Relaxed structures from a DFT study of the aqueous cleavage of the Si-O bond of Si(CH3)3-OSiH3 (a cluster model of a low-k organosilicate) by acetic acid; 3 further explicit waters

They can include metastable forms and fragments. Learned potentials proposed many of the starting structures.

The reactants' complex (5 C, 22 H, 6 O and 2 Si atoms, singlet), relaxed in B3LYP-D4 in a continuum of water:
35
pbc="F F F"
C 0.646 -2.087 -0.513
Si 0.328 -1.42 1.194
C 1.774 -0.437 1.836
C -0.139 -2.775 2.384
O -1 -0.389 1.06
Si -1.702 0.827 1.929
O -0.423 2.337 -0.922
C 0.886 2.211 -0.873
C 1.541 3.1 0.145
O 1.518 1.439 -1.596
O -1.699 0.876 -2.631
O -2.73 -1.103 -1.033
O 0.652 0.018 -3.792
H -0.21 -2.677 -0.878
H 0.834 -1.27 -1.227
H 1.531 -2.745 -0.503
H 2.05 0.374 1.145
H 1.551 0.009 2.82
H 2.65 -1.096 1.957
H -0.372 -2.364 3.38
H -1.023 -3.328 2.026
H 0.691 -3.493 2.499
H -0.708 1.869 2.275
H -2.785 1.406 1.103
H -2.279 0.282 3.183
H -0.875 1.727 -1.612
H 1.109 2.899 1.137
H 1.326 4.152 -0.101
H 2.624 2.933 0.164
H -0.983 0.477 -3.179
H -2.094 0.125 -2.123
H -2.128 -0.935 -0.276
H -2.491 -1.988 -1.347
H 0.905 0.509 -4.589
H 1.024 0.537 -3.04

The products' complex (5 C, 22 H, 6 O and 2 Si atoms, singlet), relaxed in B3LYP-D4 in a continuum of water:
35
pbc="F F F"
C -1.736 -2.338 -2.092
Si -0.356 -1.585 -1.103
C 0.366 -0.092 -1.936
C 0.952 -2.814 -0.621
O 1.382 1.898 1.686
Si 2.105 0.462 2.077
O -1.74 -2.791 1.312
C -1.639 -1.573 1.329
C -2.153 -0.697 2.432
O -1.05 -0.9 0.336
O -1.046 1.948 0.649
O -0.272 3.477 -1.509
O 2.283 3.378 -0.484
H -1.346 -2.679 -3.066
H -2.181 -3.205 -1.58
H -2.53 -1.598 -2.284
H -0.418 0.632 -2.206
H 1.099 0.414 -1.29
H 0.88 -0.399 -2.862
H 1.511 -3.113 -1.524
H 1.668 -2.371 0.088
H 0.52 -3.719 -0.169
H 2.573 -0.253 0.864
H 1.172 -0.42 2.821
H 3.274 0.791 2.925
H -1.154 1.01 0.401
H -1.331 -0.08 2.825
H -2.912 -0.011 2.026
H -2.588 -1.305 3.234
H -0.861 2.437 -0.19
H 0.44 1.898 1.333
H -0.283 2.98 -2.341
H 0.677 3.489 -1.231
H 2.634 4.234 -0.193
H 2.062 2.894 0.345

An intermediate (5 C, 22 H, 6 O and 2 Si atoms, singlet), relaxed in B3LYP-D4 in a continuum of water:
35
pbc="F F F"
C -1.131 2.417 0.904
Si -0.493 0.84 0.108
C -0.274 0.942 -1.765
C -0.251 -0.604 1.305
O 1.351 1.259 0.292
Si 2.192 2.382 1.13
O -2.404 0.214 -0.185
C -2.717 -0.901 -0.733
C -4.202 -1.182 -0.845
O -1.888 -1.738 -1.162
O 0.74 -2.343 -1.541
O 3.526 -1.874 1.513
O 2.553 -0.743 -0.62
H -0.721 3.302 0.39
H -2.227 2.488 0.875
H -0.819 2.476 1.96
H 0.457 0.211 -2.14
H 0.134 1.941 -1.992
H -1.207 0.813 -2.33
H -1.197 -1.056 1.634
H 0.376 -1.399 0.878
H 0.279 -0.222 2.192
H 1.839 2.381 2.575
H 1.958 3.755 0.607
H 3.642 2.074 1.004
H -0.19 -2.037 -1.371
H -4.688 -0.371 -1.41
H -4.648 -1.189 0.162
H -4.393 -2.143 -1.338
H 1.837 -1.365 -1.011
H 0.802 -2.443 -2.503
H 3.945 -2.734 1.352
H 2.801 -2.063 2.131
H 2.945 -1.215 0.188
H 2.072 0.126 -0.253

A reactant or product on its own (3 C, 12 H, 1 O and 2 Si atoms, singlet), relaxed in B3LYP-D4 in a continuum of water:
18
pbc="F F F"
C 0.764 1.252 1.228
Si 0.421 -0.185 0.09
C 1.201 -1.754 0.718
C 0.972 0.202 -1.65
O -1.23 -0.45 0.065
Si -2.669 0.259 -0.264
H 1.847 1.455 1.278
H 0.409 1.042 2.251
H 0.264 2.168 0.873
H 2.298 -1.651 0.758
H 0.963 -2.605 0.058
H 0.844 -1.995 1.733
H 0.472 1.108 -2.032
H 0.74 -0.631 -2.334
H 2.061 0.376 -1.682
H -2.909 1.408 0.646
H -3.74 -0.747 -0.069
H -2.708 0.747 -1.667

A reactant or product on its own (5 C, 12 H, 2 O and 1 Si atoms, singlet), relaxed in B3LYP-D4 in a continuum of water:
20
pbc="F F F"
C 2.159 2.192 0.952
C 0.819 1.633 0.573
O -0.219 2.28 0.561
O 0.859 0.344 0.244
Si -0.458 -0.66 -0.252
C -1.686 -0.75 1.14
C -1.178 0.039 -1.816
C 0.383 -2.29 -0.545
H 2.86 2.057 0.113
H 2.561 1.626 1.807
H 2.079 3.255 1.209
H -1.198 -1.07 2.075
H -2.178 0.219 1.315
H -2.465 -1.491 0.893
H -0.397 0.18 -2.58
H -1.925 -0.664 -2.221
H -1.676 1.005 -1.643
H 0.861 -2.662 0.376
H 1.154 -2.204 -1.327
H -0.355 -3.041 -0.874
